Relaxed surfaces of KNa3Ta4Si8O28 (P1)

Miller indices refer to the conventional cell with roughly a = 7.8 Å, b = 8.8 Å, c = 8.8 Å, alpha = 90.0°, beta = 90.0°, gamma = 90.0°. A slab's termination, or an adsorbate's site, needn't be the most stable one. Unless it was free, the lattice is the bulk crystal's, which may come from another functional.

A (100) slab (2 K, 6 Na, 56 O, 16 Si and 8 Ta atoms), relaxed in r2SCAN with the first 40 atoms held:
88
Lattice="8.7585 0 0 -0.0037 8.7778 0 0 0 29.6091" pbc="T T F"
O 3.362 1.283 11.726
O 0.124 2.24 11.721
O 5.278 3.334 11.728
O 0.787 5.368 11.723
O 4.486 6.62 11.721
O 7.529 7.364 11.722
Si 3.336 1.177 13.318
Si 5.469 3.338 13.318
Si 1.019 5.429 13.304
Si 7.628 7.594 13.303
Ta 0.007 2.167 13.589
Ta 4.349 6.6 13.594
O 8.152 0.288 13.666
O 6.954 2.908 13.737
O 2.494 5.972 13.656
O 3.775 8.496 13.818
O 1.894 1.536 13.913
O 5.125 4.797 13.901
O 8.677 6.485 13.931
O 4.408 2.253 13.958
O 0.78 3.988 13.961
O 6.207 7.31 14
Na 5.589 0.267 15.609
O 8.69 2.042 15.625
Na 2.428 3.336 15.617
Na 6.867 5.366 15.615
O 4.206 6.622 15.627
K 1.535 8.125 15.62
O 4.401 2.256 17.326
O 0.775 3.994 17.303
O 8.675 6.486 17.343
O 6.211 7.315 17.261
O 1.894 1.535 17.362
O 5.129 4.791 17.376
Ta 8.748 2.156 17.479
O 6.945 2.902 17.548
Ta 4.331 6.598 17.487
O 3.768 8.5 17.464
O 8.151 0.284 17.614
O 2.488 5.967 17.623
O 4.052 6.525 7.835
O 8.547 1.924 7.861
K 1.693 8.193 7.957
Na 6.343 0.878 8.474
Na 3.056 4.087 8.478
Na 7.307 5.002 8.53
O 0.779 4.111 9.372
O 6.322 7.35 9.358
O 2.016 1.651 9.471
O 4.509 2.282 9.49
O 5.181 4.793 9.51
O 0.014 6.562 9.517
Ta 0.117 2.205 9.623
Ta 4.421 6.682 9.598
O 3.836 8.569 9.593
O 7.006 2.978 9.712
O 8.215 0.322 9.846
O 2.561 5.955 9.85
Si 3.409 1.227 10.147
Si 5.538 3.383 10.182
Si 1.083 5.482 10.18
Si 7.692 7.634 10.175
Si 3.329 1.177 18.012
Si 5.461 3.336 18.014
Si 1.012 5.426 18.018
Si 7.622 7.591 18.016
O 0.114 2.266 19.48
O 4.498 6.597 19.477
O 3.309 1.225 19.596
O 5.306 3.33 19.593
O 0.837 5.369 19.593
O 7.532 7.427 19.591
Si 3.273 1.116 21.235
Si 5.43 3.302 21.23
Si 1.022 5.444 21.222
Si 7.612 7.623 21.22
Ta 8.755 2.186 21.291
Ta 4.365 6.581 21.298
O 8.056 0.371 21.533
O 2.547 5.894 21.531
O 6.943 2.867 21.594
O 3.674 8.378 21.627
O 1.775 1.497 21.704
O 5.03 4.792 21.719
O 4.366 2.195 21.767
O 0.658 3.966 21.764
O 8.728 6.566 21.751
O 6.133 7.262 21.764
